Relaxed structures: Fm-3m RbF(100) on Amm2 BaTiO3(100)

1 cell of RbF(100) on 1 of BaTiO3(100), with [01-1] along [011]; the film is strained by +1.7% and +1.4% in the plane and −0.4% along its normal. The learned potential PET-MAD placed the film on the substrate, for up to three pairs of terminations. DFT then relaxed up to 6 Å on each side of the interface, with the rest of the substrate held and the rest of the film rigid, and the same atoms of each slab alone.

The strained slab of Fm-3m RbF(100) alone (7 F and 7 Rb atoms), relaxed in r2SCAN+rVV10:
14
Lattice="4.0134 0 0 0.0106 4.0134 0 0 0 30.24" pbc="T T F"
Rb 0.046 0.057 6.765
F 2.058 2.063 6.816
F 0.045 0.058 9.53
Rb 2.058 2.063 9.56
Rb 0.047 0.055 12.338
F 2.059 2.062 12.338
F 0.047 0.055 15.122
Rb 2.059 2.062 15.122
Rb 0.047 0.055 17.905
F 2.059 2.062 17.905
F 0.045 0.058 20.716
Rb 2.069 2.071 20.687
F 2.059 2.061 23.425
Rb 0.047 0.056 23.475

The interface (5 Ba, 7 F, 15 O, 7 Rb and 5 Ti atoms), relaxed in r2SCAN+rVV10:
39
Lattice="4.0134 0 0 0.0106 4.0134 0 0 0 50.4" pbc="T T F"
O 2.101 0.146 6.516
O 0.157 2.097 6.515
Ti 1.956 1.95 6.636
Ba 0.008 0.006 8.433
O 2.075 2.068 8.515
O 2.066 0.1 10.502
Ti 1.951 1.947 10.517
O 0.108 2.064 10.501
Ba 0.005 0.005 12.482
O 2.067 2.062 12.482
O 2.055 0.081 14.468
Ti 1.97 1.965 14.468
O 0.087 2.055 14.468
Ba 0.005 0.005 16.454
O 2.067 2.062 16.454
O 2.055 0.081 18.44
Ti 1.97 1.965 18.44
O 0.087 2.055 18.44
Ba 0.007 0.007 20.404
O 2.066 2.06 20.417
O 2.047 0.068 22.432
O 0.075 2.046 22.432
Ti 1.984 1.976 22.446
Ba 0.01 0.006 24.309
O 2.066 2.058 24.361
F 0.03 4.011 27.098
Rb 2.031 2.003 27.15
F 2.052 1.993 29.945
Rb 0.05 4.001 29.925
Rb 2.064 1.975 32.713
F 0.062 3.982 32.713
F 2.064 1.975 35.496
Rb 0.062 3.982 35.496
Rb 2.064 1.975 38.28
F 0.062 3.982 38.28
F 2.062 1.978 41.091
Rb 0.072 3.99 41.061
F 0.062 3.981 43.8
Rb 2.064 1.976 43.85
